Relaxed structures from a DFT study of an adlayer of CO on Al/Co-terminated CoAl(110)

They can include metastable forms and reference structures, such as a clean host or a free molecule. Learned potentials proposed many of the starting structures, and made any amorphous part.

A slab (Al32CCo32O), relaxed in rev-vdW-DF2 with the first 32 atoms held:
66
Lattice="9.8332 0 0 -3.2777 9.2708 0 0 0 22.5" pbc="T T F"
Al 0 0 6
Co 2.458 0 6
Al 4.917 0 6
Co 7.375 0 6
Co -0.819 2.318 6
Al 1.639 2.318 6
Co 4.097 2.318 6
Al 6.555 2.318 6
Al -1.639 4.635 6
Co 0.819 4.635 6
Al 3.278 4.635 6
Co 5.736 4.635 6
Co -2.458 6.953 6
Al 0 6.953 6
Co 2.458 6.953 6
Al 4.917 6.953 6
Co 0.819 1.159 8.007
Al 3.278 1.159 8.007
Co 5.736 1.159 8.007
Al 8.194 1.159 8.007
Al 0 3.477 8.007
Co 2.458 3.477 8.007
Al 4.917 3.477 8.007
Co 7.375 3.477 8.007
Co -0.819 5.794 8.007
Al 1.639 5.794 8.007
Co 4.097 5.794 8.007
Al 6.555 5.794 8.007
Al -1.639 8.112 8.007
Co 0.819 8.112 8.007
Al 3.278 8.112 8.007
Co 5.736 8.112 8.007
Al 0 -0.001 10.014
Co 7.354 0.015 10.014
Co -0.819 2.319 9.997
Al 1.639 2.318 10.014
Co 4.119 2.303 10.014
Al 6.562 2.326 10.028
Al -1.636 4.64 10.017
Co 0.819 4.635 9.995
Al 3.277 4.635 10.014
Co 5.738 4.636 9.997
Al -0.003 6.949 10.017
Co -2.458 6.953 9.995
Co 2.457 6.952 9.997
Al 4.917 6.953 10.014
Co -0.819 9.269 9.997
Al 1.633 9.262 10.028
Co 0.819 1.159 11.941
Co 2.459 3.476 11.928
Co 7.39 3.497 11.94
Co -0.819 5.794 11.947
Co 4.097 5.794 11.941
Co 0.805 8.091 11.94
Co 5.736 8.112 11.928
Al 3.255 1.165 12.108
Co 5.736 1.158 12.086
Al 8.217 1.153 12.108
Al 0.01 3.479 12.146
Al 4.904 3.496 12.108
Al 1.64 5.784 12.146
Al 6.555 5.804 12.146
Al -1.648 8.109 12.146
Al 3.291 8.092 12.108
C 5.736 1.155 13.821
O 5.736 1.153 14.982

A slab (Al32CCo32O), relaxed in rev-vdW-DF2 with the first 32 atoms held:
66
Lattice="9.8332 0 0 -3.2777 9.2708 0 0 0 22.5" pbc="T T F"
Al 0 0 6
Co 2.458 0 6
Al 4.917 0 6
Co 7.375 0 6
Co -0.819 2.318 6
Al 1.639 2.318 6
Co 4.097 2.318 6
Al 6.555 2.318 6
Al -1.639 4.635 6
Co 0.819 4.635 6
Al 3.278 4.635 6
Co 5.736 4.635 6
Co -2.458 6.953 6
Al 0 6.953 6
Co 2.458 6.953 6
Al 4.917 6.953 6
Co 0.819 1.159 8.007
Al 3.278 1.159 8.007
Co 5.736 1.159 8.007
Al 8.194 1.159 8.007
Al 0 3.477 8.007
Co 2.458 3.477 8.007
Al 4.917 3.477 8.007
Co 7.375 3.477 8.007
Co -0.819 5.794 8.007
Al 1.639 5.794 8.007
Co 4.097 5.794 8.007
Al 6.555 5.794 8.007
Al -1.639 8.112 8.007
Co 0.819 8.112 8.007
Al 3.278 8.112 8.007
Co 5.736 8.112 8.007
Al 0 0 10.002
Al 4.916 0 10.018
Co 7.371 0.01 10.002
Co -0.822 2.325 10.005
Al 1.653 2.308 10.018
Co 4.107 2.318 10.002
Al 6.557 2.32 10.032
Al -1.638 4.637 10.002
Co 0.814 4.634 10.005
Al 3.278 4.636 10.002
Co 5.743 4.636 10.005
Al -0.003 6.95 10.032
Co 7.375 6.948 10.005
Co 2.448 6.953 10.001
Al 4.902 6.963 10.018
Co -0.817 9.261 10.001
Co 0.816 1.116 11.931
Co 2.498 3.494 11.931
Co 4.057 5.777 11.931
Co 5.738 8.156 11.931
Co 5.733 1.155 11.951
Co 7.446 3.578 12.013
Co -0.889 5.698 12.015
Co 0.82 8.114 11.951
Al 3.267 1.165 12.141
Al 0.096 3.409 12.093
Al 6.458 5.863 12.093
Al 3.286 8.105 12.141
Al 8.187 1.193 12.158
Al 4.95 3.481 12.158
Al 1.606 5.79 12.159
Al -1.633 8.081 12.159
C 8.183 4.625 13.411
O -1.638 4.644 14.601

A slab (Al32C4Co32O4), relaxed in rev-vdW-DF2 with the first 32 atoms held:
72
Lattice="9.8332 0 0 -3.2777 9.2708 0 0 0 22.5" pbc="T T F"
Al 0 0 6
Co 2.458 0 6
Al 4.917 0 6
Co 7.375 0 6
Co -0.819 2.318 6
Al 1.639 2.318 6
Co 4.097 2.318 6
Al 6.555 2.318 6
Al -1.639 4.635 6
Co 0.819 4.635 6
Al 3.278 4.635 6
Co 5.736 4.635 6
Co -2.458 6.953 6
Al 0 6.953 6
Co 2.458 6.953 6
Al 4.917 6.953 6
Co 0.819 1.159 8.007
Al 3.278 1.159 8.007
Co 5.736 1.159 8.007
Al 8.194 1.159 8.007
Al 0 3.477 8.007
Co 2.458 3.477 8.007
Al 4.917 3.477 8.007
Co 7.375 3.477 8.007
Co -0.819 5.794 8.007
Al 1.639 5.794 8.007
Co 4.097 5.794 8.007
Al 6.555 5.794 8.007
Al -1.639 8.112 8.007
Co 0.819 8.112 8.007
Al 3.278 8.112 8.007
Co 5.736 8.112 8.007
Co 2.458 0 10.033
Al 4.92 0.006 10.012
Co 7.375 0.001 9.985
Co -0.82 2.318 10.033
Al 1.642 2.324 10.012
Co 4.097 2.319 9.985
Al 6.551 2.313 10.012
Al -1.636 4.641 10.012
Co 0.819 4.636 9.984
Al 3.273 4.631 10.012
Co 5.735 4.636 10.033
Al -0.004 6.948 10.012
Co -2.459 6.954 9.985
Co 2.458 6.954 10.032
Al 4.92 6.959 10.012
Al 6.551 9.266 10.012
Co 5.735 1.16 11.938
Co 2.458 3.478 11.937
Co -0.821 5.795 11.937
Co 5.735 8.114 11.938
Al 8.182 1.145 12.066
Co 0.819 1.16 12.08
Al 3.288 1.176 12.063
Al 0.011 3.493 12.064
Al 4.904 3.462 12.065
Co 7.375 3.48 12.08
Al 1.626 5.779 12.062
Co 4.096 5.796 12.08
Al 6.565 5.812 12.063
Al -1.651 8.097 12.064
Co 0.819 8.114 12.08
Al 3.288 8.13 12.061
C 0.824 1.161 13.814
C 7.372 3.5 13.814
C 4.077 5.812 13.813
C 0.826 8.118 13.813
O 0.827 1.161 14.975
O 7.368 3.517 14.975
O 4.062 5.826 14.974
O 0.832 8.12 14.974

A slab (Al32C4Co32O4), relaxed in rev-vdW-DF2 with the first 32 atoms held:
72
Lattice="9.8332 0 0 -3.2777 9.2708 0 0 0 22.5" pbc="T T F"
Al 0 0 6
Co 2.458 0 6
Al 4.917 0 6
Co 7.375 0 6
Co -0.819 2.318 6
Al 1.639 2.318 6
Co 4.097 2.318 6
Al 6.555 2.318 6
Al -1.639 4.635 6
Co 0.819 4.635 6
Al 3.278 4.635 6
Co 5.736 4.635 6
Co -2.458 6.953 6
Al 0 6.953 6
Co 2.458 6.953 6
Al 4.917 6.953 6
Co 0.819 1.159 8.007
Al 3.278 1.159 8.007
Co 5.736 1.159 8.007
Al 8.194 1.159 8.007
Al 0 3.477 8.007
Co 2.458 3.477 8.007
Al 4.917 3.477 8.007
Co 7.375 3.477 8.007
Co -0.819 5.794 8.007
Al 1.639 5.794 8.007
Co 4.097 5.794 8.007
Al 6.555 5.794 8.007
Al -1.639 8.112 8.007
Co 0.819 8.112 8.007
Al 3.278 8.112 8.007
Co 5.736 8.112 8.007
Co 2.438 0.025 10.011
Al 4.915 -0.001 10.003
Al 1.645 2.334 10.014
Co 4.096 2.317 9.989
Al 6.547 2.298 10.012
Co 9.013 2.316 10.026
Al 3.276 4.635 10.003
Co 5.755 4.608 10.009
Al 8.194 4.633 10.023
Co 0.799 4.66 10.011
Al 4.908 6.933 10.012
Al 0.006 6.969 10.014
Co 2.457 6.952 9.989
Co 7.374 6.951 10.026
Co 4.116 9.243 10.009
Al 6.555 9.269 10.023
Co 5.725 1.131 11.93
Co 2.466 3.502 11.931
Co 4.086 5.767 11.93
Co 0.827 8.138 11.931
Al 8.184 1.123 12.044
Al 0.009 3.503 12.048
Al 6.545 5.758 12.044
Al -1.63 8.138 12.048
Co 0.821 1.196 12.078
Al 3.303 1.165 12.114
Co 7.365 3.425 12.076
Al 4.885 3.47 12.111
Co -0.818 5.831 12.078
Al 1.664 5.8 12.114
Al 3.247 8.105 12.111
Co 5.727 8.06 12.076
C 0.877 1.339 13.811
C 7.268 3.219 13.801
C -0.761 5.974 13.811
C 5.629 7.855 13.801
O 0.894 1.414 14.969
O 7.223 3.098 14.954
O -0.744 6.049 14.969
O 5.583 7.733 14.954

A slab (Al32C4Co32O4), relaxed in rev-vdW-DF2 with the first 32 atoms held:
72
Lattice="9.8332 0 0 -3.2777 9.2708 0 0 0 22.5" pbc="T T F"
Al 0 0 6
Co 2.458 0 6
Al 4.917 0 6
Co 7.375 0 6
Co -0.819 2.318 6
Al 1.639 2.318 6
Co 4.097 2.318 6
Al 6.555 2.318 6
Al -1.639 4.635 6
Co 0.819 4.635 6
Al 3.278 4.635 6
Co 5.736 4.635 6
Co -2.458 6.953 6
Al 0 6.953 6
Co 2.458 6.953 6
Al 4.917 6.953 6
Co 0.819 1.159 8.007
Al 3.278 1.159 8.007
Co 5.736 1.159 8.007
Al 8.194 1.159 8.007
Al 0 3.477 8.007
Co 2.458 3.477 8.007
Al 4.917 3.477 8.007
Co 7.375 3.477 8.007
Co -0.819 5.794 8.007
Al 1.639 5.794 8.007
Co 4.097 5.794 8.007
Al 6.555 5.794 8.007
Al -1.639 8.112 8.007
Co 0.819 8.112 8.007
Al 3.278 8.112 8.007
Co 5.736 8.112 8.007
Al 0.001 0.01 10.002
Co 7.356 0.021 10.011
Al 1.638 2.308 10.002
Co 4.116 2.297 10.011
Al 6.556 2.322 10.03
Co 8.988 2.343 10.012
Al -1.635 4.647 10.004
Co 0.815 4.63 9.986
Al 3.273 4.621 10.013
Co 5.734 4.642 10.027
Al -0.004 6.942 10.004
Co 2.461 6.947 10.027
Co -2.453 6.959 9.986
Al 4.921 6.968 10.013
Co -0.793 9.246 10.012
Al 1.638 9.266 10.03
Co 0.819 1.159 11.923
Co 2.448 3.442 11.928
Co -0.819 5.794 11.927
Co 5.747 8.146 11.928
Al 1.645 5.743 12.046
Al 6.55 5.846 12.046
Al 3.242 1.155 12.11
Co 5.736 1.159 12.087
Al 8.23 1.163 12.11
Al 0.031 3.448 12.107
Al 4.893 3.473 12.052
Co 7.391 3.541 12.072
Co 4.097 5.795 12.077
Co 0.803 8.048 12.072
Al -1.67 8.141 12.107
Al 3.301 8.116 12.052
C 5.736 1.159 13.833
C 7.518 3.789 13.789
C 4.098 5.796 13.812
C 0.678 7.801 13.789
O 7.585 3.936 14.938
O 0.612 7.656 14.939
O 5.736 1.159 14.992
O 4.099 5.797 14.973

A slab (Al32C4Co32O4), relaxed in rev-vdW-DF2 with the first 32 atoms held:
72
Lattice="9.8332 0 0 -3.2777 9.2708 0 0 0 22.5" pbc="T T F"
Al 0 0 6
Co 2.458 0 6
Al 4.917 0 6
Co 7.375 0 6
Co -0.819 2.318 6
Al 1.639 2.318 6
Co 4.097 2.318 6
Al 6.555 2.318 6
Al -1.639 4.635 6
Co 0.819 4.635 6
Al 3.278 4.635 6
Co 5.736 4.635 6
Co -2.458 6.953 6
Al 0 6.953 6
Co 2.458 6.953 6
Al 4.917 6.953 6
Co 0.819 1.159 8.007
Al 3.278 1.159 8.007
Co 5.736 1.159 8.007
Al 8.194 1.159 8.007
Al 0 3.477 8.007
Co 2.458 3.477 8.007
Al 4.917 3.477 8.007
Co 7.375 3.477 8.007
Co -0.819 5.794 8.007
Al 1.639 5.794 8.007
Co 4.097 5.794 8.007
Al 6.555 5.794 8.007
Al -1.639 8.112 8.007
Co 0.819 8.112 8.007
Al 3.278 8.112 8.007
Co 5.736 8.112 8.007
Al 0.007 0.003 10.013
Co 2.462 0.006 9.985
Al 4.918 0.003 10.003
Al 1.632 2.315 10.016
Co 4.07 2.333 10.011
Al 6.545 2.303 10.014
Co 8.99 2.325 10.007
Co 0.814 4.643 10.027
Al 3.278 4.643 10.013
Co 5.75 4.616 10.007
Al 8.191 4.632 10.023
Al 4.916 6.946 10.015
Co -2.451 6.951 10.027
Al 0.01 6.969 10.01
Co 2.462 6.959 9.985
Co 4.121 9.251 10.011
Co 5.717 1.133 11.922
Co 0.817 1.165 11.93
Co 4.102 5.795 11.93
Co 0.838 8.14 11.939
Al -0.013 3.468 12.05
Al 6.55 5.78 12.049
Al 3.288 1.149 12.124
Al 8.191 1.138 12.063
Co 7.351 3.443 12.092
Co 2.438 3.486 12.09
Al 4.897 3.467 12.063
Co -0.801 5.821 12.065
Al 1.661 5.824 12.051
Al -1.62 8.143 12.05
Al 3.264 8.119 12.123
Co 5.751 8.096 12.089
C 7.244 3.293 13.825
C 2.386 3.495 13.824
C -0.701 5.972 13.794
C 5.775 8.049 13.823
O 7.188 3.216 14.981
O 2.345 3.51 14.984
O -0.653 6.053 14.951
O 5.799 8.016 14.983

A slab (Al32C6Co32O6), relaxed in rev-vdW-DF2 with the first 32 atoms held:
76
Lattice="9.8332 0 0 -3.2777 9.2708 0 0 0 22.5" pbc="T T F"
Al 0 0 6
Co 2.458 0 6
Al 4.917 0 6
Co 7.375 0 6
Co -0.819 2.318 6
Al 1.639 2.318 6
Co 4.097 2.318 6
Al 6.555 2.318 6
Al -1.639 4.635 6
Co 0.819 4.635 6
Al 3.278 4.635 6
Co 5.736 4.635 6
Co -2.458 6.953 6
Al 0 6.953 6
Co 2.458 6.953 6
Al 4.917 6.953 6
Co 0.819 1.159 8.007
Al 3.278 1.159 8.007
Co 5.736 1.159 8.007
Al 8.194 1.159 8.007
Al 0 3.477 8.007
Co 2.458 3.477 8.007
Al 4.917 3.477 8.007
Co 7.375 3.477 8.007
Co -0.819 5.794 8.007
Al 1.639 5.794 8.007
Co 4.097 5.794 8.007
Al 6.555 5.794 8.007
Al -1.639 8.112 8.007
Co 0.819 8.112 8.007
Al 3.278 8.112 8.007
Co 5.736 8.112 8.007
Al 0.01 0 10.015
Co 2.466 0.01 10.029
Al 4.93 0.005 9.995
Co -0.819 2.317 10.031
Al 1.64 2.331 9.995
Co 4.097 2.317 9.976
Al 6.555 2.304 9.995
Al 3.265 4.629 9.995
Co 5.729 4.625 10.029
Al 8.186 4.635 10.015
Co 0.791 4.655 10.008
Al 4.92 6.944 10.015
Co -2.458 6.953 10.029
Al -0.002 6.962 10.015
Co 2.459 6.953 10.031
Co 4.126 9.251 10.008
Co 5.749 1.15 11.917
Co 2.446 3.485 11.917
Al 8.202 1.139 12.039
Al 3.301 1.191 12.035
Al 4.894 3.444 12.035
Al -0.006 3.495 12.038
Al 1.619 5.794 12.038
Al 6.543 5.776 12.032
Al -1.626 8.129 12.031
Al 3.299 8.112 12.039
Co 0.851 1.206 12.073
Co 7.345 3.428 12.073
Co 4.063 5.749 12.073
Co -0.837 5.806 12.084
Co 5.754 8.098 12.084
Co 0.855 8.156 12.073
C 1.011 1.438 13.79
C 7.189 3.188 13.789
C 3.892 5.517 13.789
C -0.87 5.829 13.829
C 5.795 8.067 13.829
C 1.027 8.383 13.789
O 1.101 1.571 14.939
O 7.102 3.049 14.938
O 3.793 5.385 14.938
O 1.127 8.512 14.939
O -0.895 5.846 14.988
O 5.825 8.043 14.987

A slab (Al32C6Co32O6), relaxed in rev-vdW-DF2 with the first 32 atoms held:
76
Lattice="9.8332 0 0 -3.2777 9.2708 0 0 0 22.5" pbc="T T F"
Al 0 0 6
Co 2.458 0 6
Al 4.917 0 6
Co 7.375 0 6
Co -0.819 2.318 6
Al 1.639 2.318 6
Co 4.097 2.318 6
Al 6.555 2.318 6
Al -1.639 4.635 6
Co 0.819 4.635 6
Al 3.278 4.635 6
Co 5.736 4.635 6
Co -2.458 6.953 6
Al 0 6.953 6
Co 2.458 6.953 6
Al 4.917 6.953 6
Co 0.819 1.159 8.007
Al 3.278 1.159 8.007
Co 5.736 1.159 8.007
Al 8.194 1.159 8.007
Al 0 3.477 8.007
Co 2.458 3.477 8.007
Al 4.917 3.477 8.007
Co 7.375 3.477 8.007
Co -0.819 5.794 8.007
Al 1.639 5.794 8.007
Co 4.097 5.794 8.007
Al 6.555 5.794 8.007
Al -1.639 8.112 8.007
Co 0.819 8.112 8.007
Al 3.278 8.112 8.007
Co 5.736 8.112 8.007
Co 2.456 0.013 10.029
Al 4.918 0.016 9.997
Co -0.815 2.308 10.03
Al 1.637 2.33 10.014
Co 4.078 2.343 10.004
Al 6.557 2.302 9.998
Al -1.636 4.626 10.015
Co 0.816 4.648 10.029
Co 5.757 4.611 10.005
Al 3.279 4.652 9.996
Co -2.455 6.943 10.029
Al 4.918 6.938 9.998
Al -0.003 6.965 10.014
Co 2.438 6.979 10.005
Co 4.119 9.247 10.006
Al -3.274 9.262 10.015
Co 5.738 1.158 11.911
Co 4.098 5.794 11.911
Al 8.192 1.123 12.036
Al 3.283 1.2 12.033
Al 0.002 3.48 12.033
Al 4.921 3.475 12.041
Al 1.642 5.836 12.033
Al 6.55 5.758 12.036
Al -1.637 8.115 12.032
Al 3.282 8.11 12.044
Co 0.824 1.165 12.072
Co 7.363 3.417 12.086
Co 2.478 3.545 12.083
Co -0.819 5.798 12.072
Co 5.727 8.056 12.087
Co 0.837 8.177 12.084
C 0.844 1.185 13.816
C 7.239 3.169 13.804
C 2.633 3.827 13.794
C -0.819 5.811 13.816
C 5.616 7.822 13.808
C 0.979 8.446 13.798
O 2.72 3.998 14.939
O 1.056 8.606 14.945
O 0.859 1.201 14.975
O 7.176 3.021 14.953
O -0.819 5.822 14.975
O 5.564 7.687 14.96

A slab (Al32C6Co32O6), relaxed in rev-vdW-DF2 with the first 32 atoms held:
76
Lattice="9.8332 0 0 -3.2777 9.2708 0 0 0 22.5" pbc="T T F"
Al 0 0 6
Co 2.458 0 6
Al 4.917 0 6
Co 7.375 0 6
Co -0.819 2.318 6
Al 1.639 2.318 6
Co 4.097 2.318 6
Al 6.555 2.318 6
Al -1.639 4.635 6
Co 0.819 4.635 6
Al 3.278 4.635 6
Co 5.736 4.635 6
Co -2.458 6.953 6
Al 0 6.953 6
Co 2.458 6.953 6
Al 4.917 6.953 6
Co 0.819 1.159 8.007
Al 3.278 1.159 8.007
Co 5.736 1.159 8.007
Al 8.194 1.159 8.007
Al 0 3.477 8.007
Co 2.458 3.477 8.007
Al 4.917 3.477 8.007
Co 7.375 3.477 8.007
Co -0.819 5.794 8.007
Al 1.639 5.794 8.007
Co 4.097 5.794 8.007
Al 6.555 5.794 8.007
Al -1.639 8.112 8.007
Co 0.819 8.112 8.007
Al 3.278 8.112 8.007
Co 5.736 8.112 8.007
Al 0 0 10.007
Co 2.435 0.027 10.01
Al 4.917 0 9.999
Al 1.631 2.323 10.012
Co 4.064 2.33 10.01
Al 6.541 2.297 10.007
Co 9.002 2.317 10.022
Al -1.639 4.636 10.012
Co 0.817 4.647 10.023
Al 3.278 4.636 10.007
Co 5.739 4.624 10.023
Co 2.492 6.941 10.01
Al 4.925 6.947 10.012
Co -2.446 6.954 10.022
Al 0.015 6.974 10.007
Co 4.12 9.244 10.01
Co 5.713 1.126 11.924
Co 0.843 8.145 11.924
Al 8.156 1.135 12.037
Al 4.907 3.432 12.037
Al -0.023 3.493 12.018
Al 1.649 5.839 12.037
Al 6.578 5.778 12.018
Al -1.6 8.137 12.037
Al 3.301 1.142 12.131
Co 0.796 1.176 12.06
Co 7.355 3.448 12.071
Co 2.435 3.493 12.06
Co -0.799 5.823 12.071
Co 4.12 5.778 12.06
Al 3.254 8.129 12.131
Co 5.76 8.096 12.06
C 0.684 1.249 13.803
C 7.249 3.298 13.802
C 2.333 3.572 13.804
C 4.225 5.699 13.804
C -0.695 5.975 13.802
C 5.87 8.024 13.803
O 0.595 1.304 14.957
O 7.194 3.218 14.958
O 2.255 3.635 14.957
O 4.304 5.635 14.957
O -0.64 6.055 14.958
O 5.958 7.97 14.957

A slab (Al32C6Co32O6), relaxed in rev-vdW-DF2 with the first 32 atoms held:
76
Lattice="9.8332 0 0 -3.2777 9.2708 0 0 0 22.5" pbc="T T F"
Al 0 0 6
Co 2.458 0 6
Al 4.917 0 6
Co 7.375 0 6
Co -0.819 2.318 6
Al 1.639 2.318 6
Co 4.097 2.318 6
Al 6.555 2.318 6
Al -1.639 4.635 6
Co 0.819 4.635 6
Al 3.278 4.635 6
Co 5.736 4.635 6
Co -2.458 6.953 6
Al 0 6.953 6
Co 2.458 6.953 6
Al 4.917 6.953 6
Co 0.819 1.159 8.007
Al 3.278 1.159 8.007
Co 5.736 1.159 8.007
Al 8.194 1.159 8.007
Al 0 3.477 8.007
Co 2.458 3.477 8.007
Al 4.917 3.477 8.007
Co 7.375 3.477 8.007
Co -0.819 5.794 8.007
Al 1.639 5.794 8.007
Co 4.097 5.794 8.007
Al 6.555 5.794 8.007
Al -1.639 8.112 8.007
Co 0.819 8.112 8.007
Al 3.278 8.112 8.007
Co 5.736 8.112 8.007
Al 0 0.001 10.007
Co 2.435 0.027 10.009
Al 4.916 0 9.999
Al 1.631 2.324 10.012
Co 4.064 2.33 10.009
Al 6.541 2.298 10.007
Co 9.002 2.317 10.024
Al -1.639 4.636 10.012
Co 0.816 4.647 10.024
Al 3.277 4.636 10.007
Co 5.738 4.625 10.023
Co 2.491 6.941 10.01
Al 4.924 6.948 10.012
Co -2.447 6.955 10.023
Al 0.014 6.973 10.007
Co 4.12 9.245 10.01
Co 5.712 1.127 11.923
Co 0.842 8.145 11.923
Al 8.155 1.137 12.038
Al 4.907 3.433 12.036
Al -0.022 3.493 12.021
Al 1.648 5.838 12.038
Al 6.576 5.78 12.019
Al -1.601 8.137 12.037
Al 3.301 1.142 12.129
Co 0.796 1.176 12.06
Co 2.436 3.493 12.06
Co 7.355 3.45 12.072
Co -0.8 5.824 12.072
Co 4.119 5.779 12.06
Al 3.253 8.13 12.129
Co 5.758 8.097 12.06
C 0.695 1.244 13.805
C 7.242 3.316 13.804
C 2.358 3.554 13.806
C 4.207 5.716 13.805
C -0.704 5.979 13.803
C 5.856 8.035 13.805
O 0.615 1.295 14.959
O 7.181 3.251 14.961
O 2.298 3.602 14.961
O 4.273 5.666 14.96
O -0.656 6.062 14.959
O 5.933 7.989 14.959

A slab (Al32C8Co32O8), relaxed in rev-vdW-DF2 with the first 32 atoms held:
80
Lattice="9.8332 0 0 -3.2777 9.2708 0 0 0 22.5" pbc="T T F"
Al 0 0 6
Co 2.458 0 6
Al 4.917 0 6
Co 7.375 0 6
Co -0.819 2.318 6
Al 1.639 2.318 6
Co 4.097 2.318 6
Al 6.555 2.318 6
Al -1.639 4.635 6
Co 0.819 4.635 6
Al 3.278 4.635 6
Co 5.736 4.635 6
Co -2.458 6.953 6
Al 0 6.953 6
Co 2.458 6.953 6
Al 4.917 6.953 6
Co 0.819 1.159 8.007
Al 3.278 1.159 8.007
Co 5.736 1.159 8.007
Al 8.194 1.159 8.007
Al 0 3.477 8.007
Co 2.458 3.477 8.007
Al 4.917 3.477 8.007
Co 7.375 3.477 8.007
Co -0.819 5.794 8.007
Al 1.639 5.794 8.007
Co 4.097 5.794 8.007
Al 6.555 5.794 8.007
Al -1.639 8.112 8.007
Co 0.819 8.112 8.007
Al 3.278 8.112 8.007
Co 5.736 8.112 8.007
Al 0 0 9.999
Co 2.458 0 10.024
Al 4.917 0 9.999
Co 7.375 0 10.024
Co -0.819 2.318 10.027
Al 1.639 2.317 9.999
Co 4.097 2.318 10.027
Al 6.555 2.318 9.999
Al -1.639 4.635 9.999
Co 0.82 4.635 10.024
Al 3.278 4.635 9.999
Co 5.736 4.635 10.024
Co -2.458 6.953 10.027
Al 0 6.953 9.999
Co 2.458 6.953 10.027
Al 4.917 6.953 9.999
Al 3.284 1.168 12.018
Al 8.201 1.168 12.018
Al -0.006 3.467 12.018
Al 4.91 3.467 12.018
Al 1.646 5.803 12.018
Al 6.562 5.803 12.018
Al -1.645 8.102 12.018
Al 3.271 8.102 12.018
Co 0.832 1.149 12.056
Co 5.749 1.149 12.056
Co 2.446 3.485 12.055
Co 7.362 3.486 12.056
Co -0.806 5.785 12.056
Co 4.11 5.785 12.056
Co 0.806 8.121 12.056
Co 5.723 8.121 12.056
C 0.945 1.069 13.8
C 5.865 1.067 13.8
C 2.334 3.563 13.8
C 7.245 3.568 13.8
C -0.687 5.7 13.799
C 4.223 5.705 13.8
C 0.689 8.203 13.8
C 5.609 8.201 13.8
O 1.037 1.003 14.952
O 5.961 0.998 14.952
O 2.242 3.628 14.953
O 7.147 3.637 14.952
O -0.589 5.63 14.951
O 4.316 5.639 14.952
O 0.592 8.271 14.952
O 5.515 8.267 14.952

A slab (Al32C8Co32O8), relaxed in rev-vdW-DF2 with the first 32 atoms held:
80
Lattice="9.8332 0 0 -3.2777 9.2708 0 0 0 22.5" pbc="T T F"
Al 0 0 6
Co 2.458 0 6
Al 4.917 0 6
Co 7.375 0 6
Co -0.819 2.318 6
Al 1.639 2.318 6
Co 4.097 2.318 6
Al 6.555 2.318 6
Al -1.639 4.635 6
Co 0.819 4.635 6
Al 3.278 4.635 6
Co 5.736 4.635 6
Co -2.458 6.953 6
Al 0 6.953 6
Co 2.458 6.953 6
Al 4.917 6.953 6
Co 0.819 1.159 8.007
Al 3.278 1.159 8.007
Co 5.736 1.159 8.007
Al 8.194 1.159 8.007
Al 0 3.477 8.007
Co 2.458 3.477 8.007
Al 4.917 3.477 8.007
Co 7.375 3.477 8.007
Co -0.819 5.794 8.007
Al 1.639 5.794 8.007
Co 4.097 5.794 8.007
Al 6.555 5.794 8.007
Al -1.639 8.112 8.007
Co 0.819 8.112 8.007
Al 3.278 8.112 8.007
Co 5.736 8.112 8.007
Al 0 0 9.999
Co 2.457 0.001 10.026
Al 4.917 0 9.999
Co 7.376 -0.001 10.026
Al 1.639 2.317 9.999
Co 4.098 2.317 10.025
Al 6.555 2.318 9.999
Co 9.012 2.319 10.026
Al -1.639 4.636 9.999
Co 0.821 4.634 10.026
Al 3.278 4.636 9.998
Co 5.734 4.637 10.025
Co -2.457 6.952 10.026
Al 0 6.953 9.999
Co 2.457 6.954 10.026
Al 4.917 6.954 9.999
Al 3.278 1.159 12.018
Al 8.194 1.159 12.019
Al 0 3.476 12.018
Al 4.916 3.477 12.017
Al 1.639 5.794 12.017
Al 6.556 5.795 12.018
Al -1.639 8.112 12.019
Al 3.278 8.112 12.018
Co 0.814 1.162 12.056
Co 5.74 1.156 12.055
Co 2.463 3.473 12.055
Co 7.369 3.481 12.055
Co -0.814 5.79 12.055
Co 4.092 5.798 12.055
Co 0.815 8.115 12.056
Co 5.741 8.109 12.056
C 5.812 1.107 13.803
C 0.737 1.217 13.803
C 2.541 3.417 13.802
C 7.282 3.544 13.802
C -0.728 5.728 13.802
C 4.015 5.852 13.802
C 5.817 8.055 13.803
C 0.743 8.164 13.803
O 5.874 1.064 14.959
O 0.67 1.264 14.958
O 2.61 3.369 14.957
O 7.207 3.598 14.956
O -0.654 5.674 14.957
O 3.948 5.899 14.957
O 5.882 8.008 14.958
O 0.681 8.208 14.959
